Relaxed structures: amorphous SiO2/HfO2 with an oxide layer of 50% Ba and 50% Gd

Each slab has the added oxide between SiO2 below and HfO2 above. Learned potentials melted, quenched and relaxed it. DFT then relaxed only its middle, for up to 12 steps.

A slab (Ba4Gd4Hf24O106Si24), relaxed in r2SCAN:
162
Lattice="10.5 0 0 0 10.5 0 0 0 29" pbc="T T F"
O 8.038 7.598 5.004
O 9.515 9.741 5.027
O 1.297 8.131 5.09
O 1.614 5.299 5.207
O 1.598 0.231 5.254
O 8.597 4.931 5.39
O 2.584 2.646 5.504
O 6.602 9.758 5.483
Si 8.099 9.102 5.634
Si 0.568 9.525 5.587
Si 1.216 6.733 5.931
O 4.185 0.449 5.965
O 0.085 3.268 6.002
Si 1.607 3.85 6.012
Si 8.619 6.443 5.968
Si 2.69 1.112 6.087
O 10.165 6.702 6.37
Si 9.147 3.828 6.466
O 7.977 2.748 6.631
Si 5.559 10.349 6.623
O 8.351 9.051 7.246
O 0.426 9.484 7.214
O 7.773 6.522 7.341
O 2.138 6.81 7.266
O 6.371 1.012 7.37
O 2.039 4.202 7.53
O 2.243 1.185 7.656
O 9.152 0.88 7.832
Si 7.746 1.691 7.827
O 5.19 9.317 7.855
O 9.245 4.48 7.974
Si 9.56 9.828 8.002
Si 2.451 5.575 8.278
Si 8.066 5.465 8.521
O 4.051 5.562 8.524
O 6.657 4.666 8.601
Ba 0.79 2.427 9.119
O 7.754 2.073 9.417
O 9.555 9.127 9.445
Si 5.263 4.996 9.482
Si 5.075 9.69 9.453
O 1.644 5.516 9.664
O 8.632 6.401 9.748
O 3.986 0.354 9.805
O 6.544 10.303 9.863
O 4.714 3.543 10.127
Si 9.355 7.771 10.329
O 4.665 8.451 10.42
Si 7.284 1.033 10.607
O 5.683 5.942 10.648
O 0.291 7.369 10.861
O 1.595 1.147 10.959
Si 3.048 0.623 11.117
Si 1.388 6.208 11.152
O 2.706 7.077 11.542
O 8.495 0.442 11.554
O 6.402 1.988 11.552
Si 5.035 2.864 11.551
O 8.444 8.251 11.586
Si 3.792 8.233 11.807
O 3.943 1.727 12.042
O 3.205 9.783 12.074
O 0.889 5.096 12.155
Si 8.038 9.606 12.434
O 6.459 9.682 12.533
Ba 6.654 6.526 12.712
O 5.225 3.933 12.753
O 4.532 7.98 13.219
Gd 4.922 0.098 13.713
Ba 10.24 3.764 13.881
O 8.627 9.345 13.934
Si 5.669 3.632 14.315
O 5.875 2.031 14.507
O 7.053 4.436 14.594
O 4.468 4.183 15.243
O 3.269 10.207 15.212
O 7.197 7.407 15.295
Si 7.779 8.932 15.315
O 6.482 9.95 15.409
O 1.415 2.93 15.74
O 9.848 5.419 15.793
O 9.143 1.752 15.897
Ba 4.395 7.855 15.938
Gd 6.983 1.514 16.426
Gd 7.782 5.498 16.476
Hf 3.146 3.519 16.595
O 8.8 9.128 16.569
Si 3.233 0.369 16.673
O 4.073 1.769 16.711
O 3.002 5.509 17.049
Hf 0.132 1.964 17.062
O 1.764 0.581 17.439
Gd 0.576 5.488 17.519
O 6.776 3.513 17.609
O 4.099 9.91 17.633
O 9.713 3.571 17.899
O 6.193 6.554 17.988
O 0.951 7.632 18.136
O 1.684 3.439 18.184
O 6.472 0.448 18.323
O 8.89 6.773 18.253
Hf 9.693 8.684 18.28
O 10.002 0.319 18.527
Hf 4.335 5.807 18.628
O 3.696 7.602 18.66
O 4.279 3.71 18.798
Hf 4.507 0.096 19.445
Hf 6.364 3.504 19.519
Hf 7.321 6.849 19.607
O 8.2 8.809 19.645
Hf 1.305 0.323 19.691
O 2.992 1.534 19.82
Hf 9.505 3.668 19.835
O 7.955 4.918 19.778
Hf 2.103 7.614 19.799
Hf 7.508 0.226 19.916
O 8.089 2.189 19.916
Hf 2.494 3.519 19.943
O 2.804 5.584 19.967
O 2.843 9.497 19.972
O 0.25 5.193 20.206
O 0.401 8.984 20.234
O 5.598 1.75 20.315
O 0.471 2.158 20.298
O 5.636 5.479 20.258
O 5.722 9.271 20.301
O 1.641 0.215 21.892
O 6.891 0.215 21.896
O 1.638 3.715 21.894
O 6.89 3.714 21.898
O 1.641 7.215 21.89
O 6.892 7.213 21.896
O 4.363 0.215 22.088
O 9.612 0.215 22.084
O 4.361 3.713 22.087
O 9.611 3.715 22.088
O 4.365 7.214 22.087
O 9.612 7.215 22.087
Hf 0.227 1.966 22.375
Hf 5.478 1.965 22.38
Hf 0.226 5.466 22.374
Hf 5.477 5.463 22.378
Hf 0.228 8.965 22.373
Hf 5.479 8.964 22.378
Hf 2.891 0.213 23.477
Hf 8.143 0.213 23.479
Hf 2.89 3.712 23.478
Hf 8.141 3.714 23.482
Hf 2.891 7.213 23.475
Hf 8.142 7.214 23.48
O 1.595 1.966 23.85
O 1.594 5.469 23.849
O 1.596 8.968 23.847
O 4.037 1.964 23.905
O 6.847 1.966 23.855
O 9.289 1.963 23.901
O 4.036 5.462 23.9
O 6.845 5.466 23.854
O 9.288 5.465 23.903
O 4.038 8.963 23.9
O 6.846 8.967 23.853
O 9.289 8.965 23.9

A slab (Ba4Gd4Hf24O106Si24), relaxed in r2SCAN:
162
Lattice="10.5 0 0 0 10.5 0 0 0 30" pbc="T T F"
O 3.55 8.438 5.493
O 6.117 7.909 5.554
O 8.722 7.001 5.725
O 0.806 8.001 5.687
O 2.307 5.9 5.934
Si 2.321 7.546 6.115
O 5.354 0.035 6.152
O 6.654 5.325 6.195
Si 4.986 8.916 6.179
Si 7.18 6.887 6.285
O 6.625 2.439 6.556
Si 10.06 7.42 6.591
O 7.717 10.283 7.021
Si 6.469 0.862 7.077
O 0.992 3.598 7.128
Si 6.401 3.985 7.138
Si 1.484 5.181 7.182
O 0.138 6.085 7.352
O 9.618 8.591 7.643
O 4.889 4.062 7.707
O 2.421 7.739 7.729
O 7.299 7.582 7.771
O 4.834 8.659 7.785
Si 8.091 9.01 8.008
O 7.447 4.266 8.337
O 2.571 5.163 8.408
Si 1.266 2.675 8.463
O 0.709 1.144 8.575
Si 3.432 8.661 8.58
O 2.777 10.134 8.572
O 6.251 1.048 8.701
O 2.889 2.609 8.654
Si 3.678 4.028 8.774
O 7.828 9.601 9.509
Si 1.45 10.463 9.494
O 0.552 3.516 9.691
Si 7.875 4.589 9.857
O 0.598 9.209 9.916
Si 6.649 0.138 10.012
O 8.785 5.814 10.105
O 3.609 8.059 10.08
O 4.163 4.572 10.194
Ba 0.729 6.777 10.22
O 5.499 9.727 10.649
O 6.627 3.954 10.699
O 2.136 0.625 10.8
O 8.813 3.201 10.849
O 7.111 1.231 11.145
Si 10.439 3.334 11.192
O 2.703 3.009 11.443
Si 4.536 8.596 11.352
Si 7.311 2.774 11.588
Si 3.59 4.339 11.699
Si 2.005 1.677 11.987
O 0.378 2.014 12.022
O 5.288 7.353 12.034
O 0.219 4.631 12.082
O 2.571 5.568 12.107
O 3.601 9.334 12.434
O 4.772 4.021 12.686
O 7.157 3.102 13.138
Si 1.415 5.038 13.23
O 2.652 1.103 13.33
Ba 9.154 8.717 13.446
O 6.509 5.665 13.688
Si 5.701 7.119 13.663
Si 3.667 10.362 13.698
Si 5.958 4.128 13.804
O 2.089 3.787 13.926
O 6.633 8.396 14.006
O 5.141 0.32 14.077
O 0.683 6.148 14.098
O 4.421 7.028 14.608
O 3.008 9.72 15.016
O 5.41 3.579 15.177
O 0.281 9.728 15.305
O 9.041 7.33 15.367
O 8.151 10.226 15.47
Hf 6.255 9.929 15.553
Gd 3.07 3.315 15.889
Hf 10.123 5.755 15.904
O 8.703 4.478 16.03
Si 1.721 9.884 16.018
Ba 9.533 2.153 16.119
O 0.992 4.233 16.337
O 1.714 0.861 16.744
Gd 3.888 7.145 16.723
O 6.005 8.382 16.845
Gd 9.337 8.812 16.845
O 3.741 5.017 16.878
O 1.974 8.509 16.898
O 5.938 0.738 17.028
Ba 6.486 4.57 17.507
O 0.112 6.751 17.658
O 10.473 2.587 18.493
O 2.676 2.716 18.526
Gd 1.289 4.584 18.476
O 7.986 6.626 18.473
O 0.086 9.841 18.519
O 7.765 2.5 18.586
O 7.986 9.751 18.552
O 2.494 6.49 18.748
Hf 6.635 8.064 18.789
O 2.6 9.895 18.848
Hf 6.611 0.855 18.88
Hf 1.3 1.099 18.882
O 5.046 6.927 18.869
Hf 1.383 8.16 18.918
O 5.585 9.568 19.602
O 4.963 1.411 19.891
O 4.909 4.487 19.875
O 10.166 4.68 19.947
Hf 9.095 2.84 20.081
Hf 3.757 2.961 20.218
Hf 3.798 6.142 20.221
Hf 8.953 6.238 20.2
O 10.302 7.952 20.217
Hf 9.241 9.828 20.232
Hf 3.847 10.069 20.304
O 10.317 1.035 20.398
O 7.794 0.947 20.668
O 2.503 1.163 20.693
O 2.471 4.586 20.68
O 7.817 4.574 20.697
O 2.781 8.133 20.665
O 7.705 8.062 20.674
O 3.704 2.835 22.324
O 8.954 2.833 22.323
O 3.705 6.324 22.323
O 8.954 6.33 22.322
O 3.708 9.825 22.318
O 8.96 9.827 22.322
O 1.175 2.828 22.513
O 6.425 2.83 22.517
O 1.176 6.327 22.514
O 6.426 6.327 22.519
O 1.18 9.828 22.521
O 6.431 9.826 22.511
Hf 2.292 1.079 22.803
Hf 7.543 1.08 22.799
Hf 2.295 4.579 22.805
Hf 7.544 4.579 22.805
Hf 2.295 8.077 22.8
Hf 7.546 8.077 22.804
Hf 4.957 2.828 23.909
Hf 10.206 2.828 23.907
Hf 4.957 6.326 23.91
Hf 10.208 6.327 23.908
Hf 4.96 9.825 23.902
Hf 10.207 9.827 23.91
O 0.851 1.079 24.332
O 3.66 1.08 24.274
O 6.101 1.075 24.324
O 8.908 1.082 24.275
O 0.855 4.575 24.331
O 3.661 4.585 24.283
O 6.105 4.574 24.334
O 8.912 4.585 24.28
O 0.857 8.075 24.33
O 3.664 8.078 24.273
O 6.106 8.079 24.331
O 8.914 8.08 24.28

A slab (Ba4Gd4Hf24O106Si24), relaxed in r2SCAN:
162
Lattice="10.5 0 0 0 10.5 0 0 0 29" pbc="T T F"
O 10.174 3.996 5.019
O 0.719 6.55 5.087
O 10.313 9.225 5.179
O 7.575 3.194 5.321
O 9.475 1.37 5.41
O 2.319 4.42 5.397
O 6.128 1.006 5.497
Si 9.132 2.937 5.727
O 4.923 3.544 5.671
Si 0.816 5 5.651
Si 0.765 8.012 5.79
O 4.152 6.164 5.94
O 2.261 8.677 5.851
Si 6.217 2.586 5.998
Si 10.264 0.127 6.064
O 5.412 8.695 6.074
Si 3.755 4.588 6.17
O 3.888 0.28 6.25
O 1.303 0.606 6.28
Si 5.433 10.312 6.391
Si 2.505 10.096 6.653
Si 4.936 7.294 6.816
O 0.504 5.069 7.249
O 9.269 3.171 7.331
O 6.242 6.45 7.263
O 0.287 7.834 7.335
O 9.679 10.195 7.527
O 6.409 2.52 7.623
O 3.454 4.271 7.734
O 8.171 8.088 7.684
O 6.099 10.469 7.874
Si 9.75 4.507 8.117
O 4.032 7.667 8.12
Si 9.619 8.668 8.085
O 8.523 5.543 8.243
O 2.544 9.824 8.245
Si 7.463 6.754 8.256
Si 6.594 1.3 8.684
Si 3.413 8.768 9.144
Si 3.098 4.062 9.263
O 8.035 1.298 9.402
O 10.116 4.172 9.635
O 9.759 8.371 9.665
O 2.025 2.861 9.754
O 2.076 5.23 9.832
O 5.473 1.319 9.916
O 7.314 7.213 9.868
O 4.741 9.319 9.935
O 4.478 3.861 10.036
O 2.358 8.412 10.338
Si 1.028 4.084 10.384
Si 8.461 8.183 10.649
Si 4.852 0.158 10.859
Si 8.61 0.8 10.869
O 8.053 9.727 10.961
O 10.161 1.007 11.134
O 3.256 0.21 11.365
Si 4.748 4.163 11.605
O 4.002 5.605 11.794
Si 2.543 9.203 11.762
O 0.836 3.835 11.931
O 6.289 4.214 11.939
O 8.775 7.456 12.047
O 7.801 1.53 12.086
Gd 1.477 1.625 12.223
O 5.641 0.074 12.26
O 3.982 2.965 12.508
O 3.561 8.265 12.595
Gd 7.2 5.963 12.744
O 1.348 9.712 12.687
Si 3.946 6.703 12.998
Si 6.78 0.862 13.156
O 5.457 6.84 13.525
O 6.016 2.056 14.008
Si 4.445 2.454 14.025
O 2.761 6.254 13.988
Ba 9.632 9.196 13.985
Ba 0.309 4.856 14.215
O 7.48 10.422 14.232
O 1.158 2.334 14.266
O 3.596 1.147 14.521
O 8.17 5.566 14.617
O 4.005 3.557 15.129
Ba 3.112 9.017 15.448
Hf 2.304 2.156 15.875
O 9.727 7.522 15.984
Gd 3.206 5.564 16.058
O 4.662 7.147 16.167
Hf 8.115 6.496 16.347
O 1.705 7.114 16.4
O 1.458 0.538 16.616
O 1.449 3.886 16.575
Ba 6.411 0.193 16.722
O 7.067 8.1 16.888
O 3.895 2.185 17.621
O 7.391 2.302 17.653
O 6.901 5.609 17.769
O 9.473 5.613 17.791
Hf 0.359 7.419 17.777
Hf 5.462 7.312 17.943
O 4.275 5.474 18.049
O 4.529 9.148 17.958
O 9.623 9.211 17.987
Gd 5.797 3.71 18.094
O 10.129 2.123 18.211
Hf 0.478 0.188 18.375
Hf 0.418 4.054 18.381
O 1.621 8.834 18.555
O 1.406 5.903 18.775
O 7.365 0.23 19.264
Hf 8.358 2.047 19.381
O 2.046 0.563 19.528
O 2.007 3.578 19.46
Hf 3.334 9.301 19.528
Hf 3.373 2.042 19.55
Hf 3.119 5.4 19.637
Hf 8.217 5.646 19.578
O 7.079 7.446 19.554
Hf 8.361 9.056 19.597
O 7.252 3.842 19.747
O 4.106 7.338 19.896
O 4.483 3.797 20.037
O 9.72 4.04 20.007
O 9.664 7.308 19.955
O 9.759 0.311 20.066
O 4.505 0.408 20.072
O 3.285 2.123 21.663
O 8.536 2.125 21.668
O 3.276 5.609 21.666
O 8.526 5.609 21.668
O 3.283 9.113 21.665
O 8.535 9.113 21.666
O 0.559 2.115 21.858
O 5.81 2.118 21.861
O 0.553 5.611 21.863
O 5.802 5.617 21.867
O 0.559 9.11 21.855
O 5.805 9.114 21.862
Hf 4.695 0.367 22.15
Hf 9.946 0.362 22.148
Hf 4.689 3.866 22.153
Hf 9.936 3.862 22.154
Hf 4.689 7.364 22.154
Hf 9.941 7.36 22.151
Hf 2.026 2.114 23.246
Hf 2.022 5.609 23.25
Hf 2.025 9.11 23.246
Hf 7.276 9.114 23.248
Hf 7.277 2.117 23.25
Hf 7.273 5.615 23.254
O 3.317 0.366 23.614
O 8.569 0.367 23.615
O 3.313 3.863 23.624
O 8.563 3.865 23.629
O 3.313 7.362 23.621
O 8.566 7.362 23.619
O 0.878 0.36 23.673
O 6.129 0.366 23.676
O 0.871 3.861 23.68
O 6.122 3.865 23.682
O 0.874 7.363 23.678
O 6.124 7.369 23.683

A slab (Ba4Gd4Hf24O106Si24), relaxed in r2SCAN:
162
Lattice="10.5 0 0 0 10.5 0 0 0 30" pbc="T T F"
O 3.506 0.895 5.425
O 6.03 0.002 5.552
O 0.724 1.404 5.575
O 8.492 1.073 5.653
O 3.828 8.836 5.864
Si 4.524 10.298 6.088
Si 2.151 1.126 6.308
Si 9.848 1.529 6.432
O 1.508 7.546 6.425
Si 7.138 0.727 6.498
O 4.62 3.964 6.537
O 7.426 4.479 6.481
O 1.972 4.996 6.634
O 9.909 5.659 6.715
O 9.697 3.078 6.839
Si 2.565 8.672 6.908
O 1.912 10.171 7.03
O 6.497 2.115 7.068
Si 6.124 3.7 7.14
Si 0.924 6.165 7.099
O 2.488 2.455 7.204
Si 3.104 3.962 7.204
Si 8.919 4.444 7.187
O 4.598 0.019 7.726
O 9.974 0.565 7.745
O 7.571 10.186 7.681
O 3.237 8.404 8.383
Si 8.942 10.105 8.563
O 6.092 4.233 8.683
O 3.309 4.565 8.669
O 0.801 6.593 8.668
O 8.658 4.427 8.805
O 9.435 8.549 8.798
Si 4.135 9.627 9.011
Si 4.672 4.44 9.544
Si 10.286 7.44 9.641
O 5.495 8.993 9.699
O 8.811 0.343 9.986
O 4.426 3.037 10.299
Si 9.23 4.784 10.258
O 9.22 6.405 10.308
O 3.359 10.362 10.25
O 6.321 1.315 10.419
O 0.182 4.149 10.565
O 4.61 5.676 10.568
O 0.53 8.077 10.927
Si 7.625 0.596 11.03
Si 6 8.646 11.233
Si 5.278 2.193 11.323
O 8.265 4.32 11.497
O 6.571 7.235 11.562
O 2.577 4.539 11.711
O 7.25 9.694 11.699
Si 3.609 5.784 11.852
O 2.71 7.136 11.947
Si 3.671 10.311 11.889
Si 0.994 4.332 12.01
O 8.267 1.659 12.095
O 4.357 1.27 12.245
O 4.766 9.154 12.17
O 6.126 3.133 12.336
Si 1.133 7.38 12.327
Si 7.731 3.159 12.49
O 0.477 5.846 12.518
O 2.485 10.196 12.918
Ba 0.169 0.685 13.008
O 0.746 3.146 13.009
O 4.47 5.592 13.191
Ba 8.249 6.853 13.181
O 0.657 8.213 13.586
O 8.197 3.452 13.987
Si 4.644 6.257 14.672
O 6.197 6.76 14.867
O 3.45 7.285 14.983
Ba 3.536 2.402 15.135
Gd 2.627 9.348 15.146
O 0.96 0.449 15.321
O 6.292 2.335 15.54
Si 7.851 2.762 15.467
O 4.513 5.029 15.774
O 4.487 10.414 15.775
O 8.673 1.404 15.864
O 8.166 4.007 16.468
Ba 1.732 5.785 16.465
Gd 6.496 0.247 16.556
O 1.792 3.32 16.714
Gd 6.485 5.465 16.71
Hf 10.259 0.014 16.816
O 8.559 9.349 16.847
O 1.238 8.902 16.906
O 10.415 1.58 18.207
O 6.646 7.033 18.321
O 6.495 1.687 18.408
O 3.211 7.068 18.49
O 10.215 7.126 18.48
O 3.376 1.796 18.564
Hf 1.6 3.036 18.623
Gd 8.566 3.077 18.613
O 6.497 4.336 18.637
O 10.438 4.361 18.599
O 6.513 9.557 18.575
O 3.35 4.33 18.669
O 3.291 9.543 18.738
Hf 8.509 8.348 18.772
O 10.223 9.626 18.78
Hf 1.499 8.362 18.888
Hf 4.899 8.261 19.032
Hf 4.941 2.971 19.117
Hf 6.734 0.411 20.133
Hf 3.172 5.669 20.15
Hf 10.245 5.696 20.082
Hf 3.219 0.464 20.154
Hf 10.283 0.537 20.19
O 8.494 1.489 20.185
O 1.484 1.598 20.25
Hf 6.755 5.679 20.168
O 8.423 6.823 20.188
O 1.462 6.836 20.298
O 4.995 6.798 20.366
O 5.011 1.55 20.523
O 8.462 4.343 20.531
O 8.357 9.482 20.509
O 1.543 4.319 20.57
O 5.001 9.515 20.626
O 1.493 9.582 20.589
O 4.977 4.284 20.663
O 3.23 0.197 22.247
O 6.734 0.198 22.249
O 10.235 0.199 22.243
O 3.222 5.448 22.239
O 6.726 5.447 22.235
O 10.237 5.448 22.239
O 3.233 2.921 22.44
O 6.738 2.922 22.437
O 10.236 2.921 22.442
O 3.229 8.172 22.441
O 6.731 8.172 22.432
O 10.23 8.173 22.435
Hf 1.484 4.039 22.728
Hf 4.983 4.037 22.721
Hf 8.487 4.036 22.724
Hf 1.479 9.289 22.728
Hf 4.981 9.289 22.731
Hf 8.482 9.289 22.727
Hf 3.235 1.452 23.831
Hf 6.736 1.454 23.831
Hf 10.236 1.45 23.831
Hf 3.227 6.699 23.825
Hf 6.729 6.702 23.82
Hf 10.23 6.703 23.825
O 1.482 0.158 24.203
O 4.984 0.159 24.204
O 8.489 0.159 24.201
O 1.48 5.409 24.201
O 4.977 5.408 24.19
O 8.48 5.411 24.191
O 1.486 2.601 24.258
O 4.987 2.601 24.25
O 8.485 2.602 24.258
O 4.981 7.849 24.253
O 1.476 7.852 24.254
O 8.477 7.851 24.252

A slab (Ba4Gd4Hf24O106Si24), relaxed in r2SCAN:
162
Lattice="10.5 0 0 0 10.5 0 0 0 29" pbc="T T F"
O 4.682 3.587 5.08
O 3.889 1.062 5.164
O 7.399 4.626 5.191
O 5.248 6.187 5.157
O 4.439 8.883 5.254
O 2.062 2.992 5.516
O 0.279 1.008 5.596
Si 5.783 4.693 5.575
Si 3.622 2.554 5.803
O 9.86 3.636 5.768
O 9.553 6.292 5.926
O 8.658 9.953 5.852
Si 5.192 7.603 5.952
Si 4.602 10.347 5.961
O 6.201 0.14 6.128
Si 0.587 2.57 6.088
Si 8.778 4.847 6.092
O 6.732 8.081 6.229
O 0.325 8.695 6.363
Si 10.162 10.208 6.394
Si 7.301 9.563 6.631
Si 10.303 7.266 7.017
O 5.727 4.439 7.167
O 4.367 7.405 7.322
O 3.867 2.398 7.422
O 4.069 10.345 7.506
O 8.222 4.952 7.639
O 1.017 6.368 7.633
O 0.714 2.523 7.704
O 10.142 0.188 7.948
O 7.586 9.566 8.234
Si 6.739 4.906 8.325
O 9.318 7.638 8.261
Si 4.22 1.172 8.448
O 5.883 1.204 8.749
Si 10.347 1.604 8.715
Si 4.479 6.776 8.795
O 5.965 6.192 8.942
O 8.627 1.597 8.991
Si 1.56 5.803 9.028
Si 7.33 0.523 9.097
O 3.177 5.806 9.069
O 1.114 4.308 9.401
O 6.931 3.954 9.637
O 3.472 1.115 9.848
O 4.236 7.981 9.837
Si 9.572 7.319 9.869
O 0.595 6.646 10.029
O 0.38 2.04 10.189
O 8.303 6.663 10.477
Si 0.337 3.666 10.65
O 7.24 0.087 10.689
O 9.304 4.079 10.87
O 10.066 8.501 11.009
Si 7.66 3.943 11.108
Si 3.84 8.181 11.409
Si 3.783 0.811 11.457
O 2.229 7.988 11.611
O 7.661 2.404 11.737
O 4.125 9.747 11.684
O 5.208 1.52 11.881
Ba 9.873 0.468 12.046
Si 6.761 1.067 11.984
O 1.164 3.913 12.012
Si 0.707 7.825 12.08
O 2.502 1.323 12.227
O 6.918 4.851 12.211
O 4.773 7.223 12.273
O 0.248 6.36 12.632
Ba 7.341 7.555 12.567
Si 1.196 5.137 13.192
O 7.357 0.292 13.272
O 0.375 8.816 13.328
Gd 4.9 5.237 13.402
O 2.667 5.679 13.433
Gd 2.012 2.359 14.07
O 0.568 0.652 14.246
O 4.009 3.442 14.421
O 0.688 4.288 14.453
O 6.123 6.3 14.801
Si 0.554 9.625 14.759
O 3.116 1.202 15.541
O 6.478 2.286 15.649
O 1.829 9.064 15.555
O 9.664 9.413 15.576
Gd 7.817 0.596 15.705
Ba 8.573 4.489 15.678
O 10.141 6.578 15.963
O 9.413 2.01 16.05
Hf 4.618 2.523 16.069
O 4.651 9.096 16.065
Ba 2.045 6.219 16.313
Gd 5.954 7.51 16.642
Hf 3.174 10.073 16.726
Hf 9.405 7.958 17.066
O 7.632 9.286 17.138
O 4.295 4.05 17.255
O 7.86 6.488 17.31
O 0.749 3.624 17.61
O 4.428 1.026 17.654
O 1.164 0.45 17.772
Hf 10.248 1.858 17.791
O 4.442 6.535 18.073
O 0.553 8.202 18.12
O 8.184 1.199 18.261
O 7.977 4.123 18.453
O 3.057 8.886 18.599
Hf 4.412 4.613 19.12
O 5.991 8.522 19.111
Hf 8.019 6.019 19.23
O 8.668 7.946 19.174
Hf 7.717 9.719 19.168
Hf 1.072 9.659 19.32
Hf 4.301 1.531 19.513
O 5.726 3.035 19.507
O 2.97 3.097 19.463
Hf 0.959 4.129 19.501
Hf 7.736 2.613 19.616
Hf 4.329 7.786 19.606
O 9.948 2.715 19.671
O 9.742 10.408 19.843
O 9.891 5.474 19.907
O 2.699 5.634 19.898
O 2.703 0.385 20.03
O 6.265 0.562 19.989
O 6.098 5.753 19.958
O 0.96 9.412 21.549
O 7.955 9.414 21.549
O 0.95 4.162 21.552
O 4.449 4.162 21.552
O 7.944 4.164 21.555
O 4.461 9.412 21.553
O 0.952 1.442 21.742
O 4.454 1.44 21.749
O 7.952 1.444 21.746
O 0.954 6.691 21.746
O 4.456 6.691 21.748
O 7.955 6.692 21.747
Hf 2.703 0.328 22.032
Hf 6.204 0.327 22.035
Hf 9.702 0.329 22.028
Hf 2.704 5.578 22.033
Hf 6.203 5.577 22.037
Hf 9.702 5.578 22.035
Hf 0.95 2.913 23.136
Hf 4.45 2.915 23.138
Hf 7.95 2.914 23.139
Hf 0.956 8.166 23.134
Hf 4.458 8.165 23.139
Hf 7.957 8.165 23.136
O 2.699 4.213 23.51
O 6.193 4.21 23.513
O 9.695 4.209 23.509
O 2.708 9.463 23.51
O 6.209 9.461 23.512
O 9.706 9.461 23.501
O 2.698 1.77 23.558
O 6.201 1.767 23.563
O 9.702 1.766 23.559
O 2.705 7.021 23.558
O 6.207 7.017 23.564
O 9.707 7.019 23.562

A slab (Ba4Gd4Hf24O106Si24), relaxed in r2SCAN:
162
Lattice="10.5 0 0 0 10.5 0 0 0 30" pbc="T T F"
O 6.337 0.711 5.549
O 6.951 3.549 5.479
O 4.456 2.57 5.849
O 8.089 6.135 5.804
O 9.718 8.455 5.861
Si 6.037 2.273 5.99
O 7.079 8.586 6.031
O 1.895 8.942 6.013
O 0.237 0.528 6.156
Si 8.378 7.651 6.396
O 2.039 2.406 6.486
Si 7.242 4.876 6.451
O 3.613 6.975 6.54
Si 0.393 9.435 6.455
O 4.548 9.423 6.52
Si 6.135 9.835 6.47
O 5.799 5.492 6.845
Si 3.227 8.515 6.868
O 9.952 2.892 6.977
Si 0.662 1.818 7.062
Si 3.451 2.865 7.105
O 3.433 4.455 7.387
Si 4.321 5.8 7.411
O 6.229 2.314 7.588
O 8.01 4.345 7.796
O 8.595 7.397 7.984
O 6.647 10.227 7.968
O 0.296 9.447 8.068
Si 8.977 3.139 8.259
O 2.76 8.645 8.442
O 3.767 2.085 8.522
Si 6.831 1.205 8.588
O 0.946 1.65 8.673
O 8.358 1.677 8.691
O 4.397 6.359 8.907
Si 1.286 8.733 9.129
O 0.512 7.299 9.306
Si 9.319 7.49 9.5
O 9.81 3.469 9.629
O 5.994 1.434 9.945
Si 4.583 2.253 9.881
O 4.835 3.851 9.935
Si 0.411 2.305 10.053
Si 4.351 5.371 10.253
O 9.24 9.02 10.3
O 8.73 6.383 10.429
O 1.24 9.535 10.547
O 1.533 3.129 10.839
O 2.811 5.359 10.834
O 10.144 1.12 10.862
O 3.632 1.558 10.934
Si 10.247 10.017 11.127
O 5.303 5.662 11.571
Si 2.263 4.141 11.888
Ba 8.854 4.792 12.199
Si 3.138 0.917 12.303
O 3.317 9.776 12.28
Ba 1.877 7.47 12.477
O 3.692 3.773 12.62
O 10.241 9.839 12.746
O 6.295 3.29 12.779
Si 5.194 4.45 12.79
O 1.841 1.502 12.98
O 1.247 4.661 12.979
O 4.313 1.041 13.449
O 10.302 6.682 13.445
O 4.066 7.912 13.686
O 5.924 9.537 13.71
Si 4.268 9.635 13.676
O 7.848 6.937 13.79
Hf 5.951 7.324 14.006
O 5.312 5.37 14.109
Gd 6.336 1.459 14.256
Si 9.931 10.251 14.333
O 8.789 0.959 14.407
Si 9.274 7.25 14.514
O 9.269 8.86 14.908
O 2.034 6.954 15.149
O 3.478 9.82 15.107
Gd 2.598 1.663 15.164
Gd 0.812 5.14 15.221
O 0.632 0.185 15.322
O 7.463 2.871 15.523
O 10.178 3.083 15.454
Si 8.9 2.163 15.692
O 9.492 6.395 15.86
O 5.655 7.487 15.861
O 4.838 1.506 15.967
Hf 3.573 7.815 15.954
O 2.405 3.787 16.289
Ba 5.437 4.287 16.848
O 8.838 1.156 17.017
O 2.506 1.265 17.385
O 3.56 6.498 17.466
Ba 7.873 7.732 17.464
O 3.274 9.063 17.552
Gd 0.509 0.318 17.671
Hf 4.317 0.389 17.667
Hf 2.094 3.619 18.243
O 6.971 5.593 18.335
O 6.034 9.651 18.297
O 5.917 1.865 18.357
O 0.485 2.484 18.474
O 0.844 8.758 18.542
O 1.343 5.534 18.59
Hf 7.552 0.68 18.672
Hf 2.493 7.521 18.803
O 8.898 9.694 18.921
O 3.789 3.337 19.18
O 4.102 0.472 19.692
O 8.416 1.906 19.802
O 9.156 7.04 19.931
O 3.792 8.014 20.101
Hf 5.138 2.243 20.182
O 9.108 4.38 20.184
Hf 0.146 5.637 20.233
Hf 7.415 5.573 20.153
Hf 10.222 8.922 20.196
Hf 5.359 9.129 20.225
Hf 10.18 2.393 20.3
O 0.444 0.409 20.412
O 6.467 0.414 20.68
O 1.156 3.872 20.706
O 6.362 3.89 20.703
O 1.174 7.403 20.684
O 6.551 7.491 20.665
O 5.173 2.172 22.343
O 10.425 2.171 22.336
O 5.174 5.671 22.343
O 10.425 5.672 22.337
O 5.175 9.171 22.342
O 10.425 9.171 22.338
O 2.452 2.166 22.538
O 7.7 2.167 22.538
O 2.452 5.667 22.536
O 7.701 5.668 22.537
O 2.453 9.167 22.534
O 7.702 9.166 22.538
Hf 1.34 0.416 22.822
Hf 6.589 0.415 22.827
Hf 1.339 3.917 22.821
Hf 6.588 3.917 22.826
Hf 1.339 7.416 22.82
Hf 6.588 7.417 22.826
Hf 3.925 2.165 23.927
Hf 9.177 2.166 23.922
Hf 3.924 5.666 23.927
Hf 9.176 5.666 23.923
Hf 3.924 9.165 23.925
Hf 9.177 9.165 23.924
O 2.78 0.416 24.349
O 5.22 0.418 24.299
O 8.032 0.416 24.35
O 10.472 0.42 24.294
O 2.779 3.917 24.349
O 5.22 3.918 24.301
O 8.032 3.917 24.349
O 10.472 3.918 24.293
O 2.779 7.416 24.348
O 5.22 7.419 24.3
O 10.473 7.419 24.295
O 8.031 7.416 24.351
